Relaxed structures: P-6m2 TaN(10-10) on P-3m1 PtTe2(0001)

5 cells of TaN(10-10) on 3 of PtTe2(0001), with [1-213] along [11-20]; the film is strained by +2.4% and −1.8% in the plane and +0.1% along its normal. The learned potential PET-MAD placed the film on the substrate, for up to three pairs of terminations. DFT then relaxed up to 6 Å on each side of the interface, with the rest of the substrate held and the rest of the film rigid, and the same atoms of each slab alone.

The interface (25 N, 9 Pt, 25 Ta and 18 Te atoms), relaxed in r2SCAN+rVV10:
77
Lattice="4.0424 0 0 -2.0212 10.5025 0 0 0 40.32" pbc="T T F"
Te 2.017 1.163 6.563
Te -0.004 4.663 6.563
Te 2.017 8.164 6.563
Pt 2.018 3.496 7.946
Pt -0.003 6.997 7.946
Pt 2.018 10.498 7.946
Te -0.004 2.33 9.304
Te 2.017 5.831 9.304
Te -0.004 9.332 9.304
Te 2.021 1.167 11.954
Te 0 4.668 11.954
Te 2.021 8.169 11.954
Pt 0 0 13.317
Pt 2.021 3.501 13.317
Pt 0 7.002 13.317
Te 0 2.334 14.679
Te 2.021 5.835 14.679
Te 0 9.336 14.679
Te -0.026 4.647 17.245
Te 2.024 8.153 17.241
Te 2.034 1.14 17.284
Pt 2 3.485 18.586
Pt 0.001 6.989 18.563
Pt -2.009 10.472 18.612
Te -0.031 2.314 19.974
Te 2.017 5.838 19.959
Te 0.036 9.282 19.991
N 2.579 0.398 22.953
N 0.566 2.486 22.982
N 2.581 4.57 22.963
N 0.548 6.682 22.952
N -1.474 8.788 22.951
Ta 0.556 0.382 23.58
Ta 2.576 2.486 23.584
Ta 0.553 4.587 23.587
Ta 2.578 6.686 23.563
Ta 0.557 8.783 23.556
N 1.569 1.433 25.323
N -0.453 3.537 25.324
N 1.567 5.637 25.316
N -0.457 7.734 25.31
N 1.566 9.835 25.314
Ta 3.59 1.432 26.16
Ta 1.569 3.535 26.16
Ta -0.455 5.637 26.156
Ta 1.565 7.736 26.151
Ta -0.455 9.834 26.154
N 2.578 0.384 27.853
N 0.557 2.484 27.853
N 2.578 4.585 27.853
N 0.557 6.685 27.853
N -1.465 8.786 27.853
Ta 0.555 0.384 28.703
Ta 2.576 2.485 28.703
Ta 0.555 4.585 28.703
Ta 2.576 6.686 28.703
Ta 0.555 8.786 28.703
N 1.562 1.436 30.383
N -0.459 3.537 30.383
N 1.562 5.637 30.383
N -0.459 7.738 30.383
N 1.562 9.838 30.383
Ta 3.584 1.438 31.237
Ta 1.563 3.539 31.237
Ta -0.459 5.639 31.237
Ta 1.563 7.74 31.237
Ta -0.459 9.841 31.237
N 2.572 0.39 32.917
N 0.551 2.49 32.917
N 2.572 4.591 32.917
N 0.551 6.691 32.917
N -1.471 8.792 32.917
Ta 0.552 0.393 33.75
Ta 2.574 2.493 33.75
Ta 0.552 4.594 33.75
Ta 2.574 6.694 33.75
Ta 0.552 8.795 33.75

The strained slab of P-6m2 TaN(10-10) alone (25 N and 25 Ta atoms), relaxed in r2SCAN+rVV10:
50
Lattice="4.0424 0 0 -2.0212 10.5025 0 0 0 24" pbc="T T F"
N 2.583 0.383 6.616
N 0.562 2.484 6.617
N 2.583 4.584 6.617
N 0.562 6.685 6.616
N -1.459 8.785 6.616
Ta 0.562 0.384 7.214
Ta 2.584 2.484 7.214
Ta 0.562 4.585 7.214
Ta 2.584 6.685 7.214
Ta 0.562 8.786 7.214
N 1.572 1.433 8.973
N -0.449 3.534 8.973
N 1.572 5.634 8.973
N -0.449 7.735 8.973
N 1.572 9.835 8.973
Ta 3.594 1.433 9.808
Ta 1.572 3.534 9.808
Ta -0.449 5.634 9.808
Ta 1.572 7.735 9.808
Ta -0.449 9.835 9.808
N 2.583 0.383 11.504
N 0.562 2.484 11.504
N 2.583 4.584 11.504
N 0.562 6.685 11.504
N -1.46 8.785 11.504
Ta 0.56 0.384 12.354
Ta 2.581 2.484 12.354
Ta 0.56 4.585 12.354
Ta 2.581 6.685 12.354
Ta 0.56 8.786 12.354
N 1.567 1.436 14.034
N -0.454 3.536 14.034
N 1.567 5.637 14.034
N -0.454 7.737 14.034
N 1.567 9.838 14.034
Ta 3.589 1.438 14.889
Ta 1.568 3.539 14.889
Ta -0.454 5.639 14.889
Ta 1.568 7.74 14.889
Ta -0.454 9.84 14.889
N 2.577 0.389 16.569
N 0.555 2.49 16.569
N 2.577 4.59 16.569
N 0.555 6.691 16.569
N -1.466 8.791 16.569
Ta 0.557 0.392 17.401
Ta 2.579 2.493 17.401
Ta 0.557 4.593 17.401
Ta 2.579 6.694 17.401
Ta 0.557 8.795 17.401
